Relaxed structures: Pm-3m PaIr3(100) on Fm-3m MgO(100)

1 cell of PaIr3(100) on 2 of MgO(100), with [001] along [001]; the film is strained by +3.3% and +3.3% in the plane and −2.8% along its normal. The learned potential PET-MAD placed the film on the substrate, for up to three pairs of terminations. DFT then relaxed up to 6 Å on each side of the interface, with the rest of the substrate held and the rest of the film rigid, and the same atoms of each slab alone.

The interface (9 Ir, 18 Mg, 18 O and 3 Pa atoms), relaxed in r2SCAN+rVV10:
48
Lattice="2.9591 2.9591 0 -2.9591 2.9591 0 0 0 43.2" pbc="T T F"
O 1.477 1.479 7.183
Mg -0.003 2.959 7.199
Mg 2.956 2.959 7.199
O 1.477 4.438 7.183
Mg 1.477 1.479 9.287
O -0.003 2.958 9.306
O 2.956 2.959 9.306
Mg 1.477 4.439 9.287
O 1.478 1.479 11.399
Mg -0.002 2.959 11.382
Mg 2.957 2.959 11.382
O 1.478 4.438 11.399
O 0 0 13.482
Mg -1.48 1.48 13.482
Mg 1.48 1.48 13.482
O 0 2.959 13.482
Mg 0 0 15.574
O -1.48 1.48 15.574
O 1.48 1.48 15.574
Mg 0 2.959 15.574
O 0 0 17.667
Mg -1.48 1.48 17.667
Mg 1.48 1.48 17.667
O 0 2.959 17.667
Mg 0 0 19.77
O -1.48 1.48 19.767
O 1.479 1.479 19.767
Mg 0 2.959 19.769
Mg 1.479 1.479 21.861
O -0.001 2.959 21.878
O 2.958 2.959 21.879
Mg 1.479 4.439 21.861
O 1.478 1.479 23.931
O 1.478 4.439 23.931
Mg -0.001 2.959 24.039
Mg 2.958 2.959 24.047
Ir 1.476 1.48 26.165
Ir 1.476 4.438 26.165
Ir -0.003 2.959 27.999
Pa 2.956 2.959 28
Ir 1.476 1.479 30.012
Ir 1.477 4.439 30.012
Ir -0.001 2.961 31.97
Pa 2.954 2.957 31.951
Ir -1.476 4.441 33.955
Ir 1.478 4.44 33.957
Ir -0.002 2.952 35.82
Pa 0 5.915 35.935

The strained slab of Pm-3m PaIr3(100) alone (9 Ir and 3 Pa atoms), relaxed in r2SCAN+rVV10:
12
Lattice="2.9591 2.9591 0 -2.9591 2.9591 0 0 0 23.04" pbc="T T F"
Ir -1.437 1.482 6.664
Ir -1.437 4.44 6.664
Pa -2.918 2.961 8.395
Ir 0.042 2.962 8.484
Ir -1.438 1.483 10.46
Ir -1.439 4.441 10.46
Pa -2.921 2.961 12.39
Ir 0.043 2.964 12.409
Ir -1.437 1.484 14.396
Ir -1.432 4.444 14.394
Ir 0.042 2.956 16.259
Pa -2.915 2.96 16.374

The interface (9 Ir, 18 Mg, 18 O and 3 Pa atoms), relaxed in r2SCAN+rVV10:
48
Lattice="2.9591 2.9591 0 -2.9591 2.9591 0 0 0 43.2" pbc="T T F"
O 1.477 1.479 6.991
Mg -0.003 2.959 7.007
Mg 2.956 2.959 7.007
O 1.477 4.438 6.991
Mg 1.477 1.479 9.096
O -0.003 2.958 9.114
O 2.956 2.959 9.114
Mg 1.477 4.439 9.096
O 1.478 1.479 11.208
Mg -0.002 2.959 11.19
Mg 2.957 2.959 11.19
O 1.478 4.438 11.208
O 0 0 13.29
Mg -1.48 1.48 13.29
Mg 1.48 1.48 13.29
O 0 2.959 13.29
Mg 0 0 15.383
O -1.48 1.48 15.383
O 1.48 1.48 15.383
Mg 0 2.959 15.383
O 0 0 17.475
Mg -1.48 1.48 17.475
Mg 1.48 1.48 17.475
O 0 2.959 17.475
Mg 0 0 19.578
O 1.479 1.48 19.581
Mg -0.001 2.959 19.578
O 1.479 4.438 19.575
O 0 0 21.687
Mg 1.479 1.48 21.683
O -0.002 2.958 21.687
Mg 1.478 4.438 21.669
O 1.476 4.434 23.706
Mg -2.957 2.96 23.819
Mg -0.004 2.958 23.819
O 1.48 1.483 23.872
Ir -1.465 1.515 26.222
Pa 1.48 1.487 26.371
Ir -0.006 0.008 28.242
Ir -0.001 2.968 28.243
Ir -1.485 1.486 30.198
Pa 1.474 1.487 30.242
Ir -0.005 0.008 32.167
Ir -0.008 2.966 32.166
Ir -1.484 1.488 34.126
Pa 1.475 1.488 34.214
Ir 0.005 0.007 35.947
Ir -0.001 2.965 35.947

The strained slab of Pm-3m PaIr3(100) alone (9 Ir and 3 Pa atoms), relaxed in r2SCAN+rVV10:
12
Lattice="2.9591 2.9591 0 -2.9591 2.9591 0 0 0 23.04" pbc="T T F"
Pa 1.43 1.484 6.671
Ir 1.431 4.442 6.89
Ir -0.049 2.963 8.665
Ir 2.91 2.963 8.665
Ir 1.431 4.443 10.647
Pa 1.43 1.484 10.651
Ir -0.051 2.963 12.592
Ir 2.911 2.964 12.594
Pa 1.432 1.485 14.641
Ir 1.433 4.444 14.553
Ir -0.044 2.962 16.374
Ir 2.922 2.963 16.373

The interface (9 Ir, 18 Mg, 18 O and 3 Pa atoms), relaxed in r2SCAN+rVV10:
48
Lattice="2.9591 2.9591 0 -2.9591 2.9591 0 0 0 44.8" pbc="T T F"
O 1.477 1.479 7.279
Mg -0.003 2.959 7.295
Mg 2.956 2.959 7.295
O 1.477 4.438 7.279
Mg 1.477 1.479 9.383
O -0.003 2.958 9.402
O 2.956 2.959 9.402
Mg 1.477 4.439 9.383
O 1.478 1.479 11.495
Mg -0.002 2.959 11.477
Mg 2.957 2.959 11.477
O 1.478 4.438 11.495
O 0 0 13.578
Mg -1.48 1.48 13.578
Mg 1.48 1.48 13.578
O 0 2.959 13.578
Mg 0 0 15.67
O -1.48 1.48 15.67
O 1.48 1.48 15.67
Mg 0 2.959 15.67
O 0 0 17.762
Mg -1.48 1.48 17.762
Mg 1.48 1.48 17.762
O 0 2.959 17.762
O 1.479 1.479 19.862
Mg -0.001 2.958 19.863
Mg 2.958 2.959 19.863
O 1.479 4.438 19.863
Mg 1.479 4.438 21.947
Mg 1.478 1.478 21.975
O -0.002 2.957 21.967
O 2.958 2.958 21.968
O 1.478 1.479 24.025
Mg 0.013 2.973 24.093
Mg 2.958 2.958 24.09
O 1.462 4.422 24.096
Ir -1.234 1.722 26.287
Pa -0.057 5.852 27.919
Ir -0.012 2.935 28.181
Ir -1.441 1.507 29.988
Ir -1.43 4.477 30.018
Pa -2.913 2.994 31.962
Ir 0.046 2.994 31.964
Ir -1.435 1.514 33.9
Ir -1.432 4.474 33.933
Ir 0.045 2.99 35.823
Pa -2.92 2.991 36.011
Ir -1.44 4.457 37.561

The strained slab of Pm-3m PaIr3(100) alone (9 Ir and 3 Pa atoms), relaxed in r2SCAN+rVV10:
12
Lattice="2.9591 2.9591 0 -2.9591 2.9591 0 0 0 25.6" pbc="T T F"
Ir -1.461 1.481 7.21
Pa -2.94 2.961 8.78
Ir 0.019 2.961 8.946
Ir -1.46 1.481 10.841
Ir -1.46 4.441 10.852
Pa -2.94 2.961 12.8
Ir 0.02 2.961 12.802
Ir -1.461 1.481 14.739
Ir -1.458 4.441 14.771
Ir 0.019 2.957 16.662
Pa -2.946 2.958 16.85
Ir -1.466 4.424 18.399
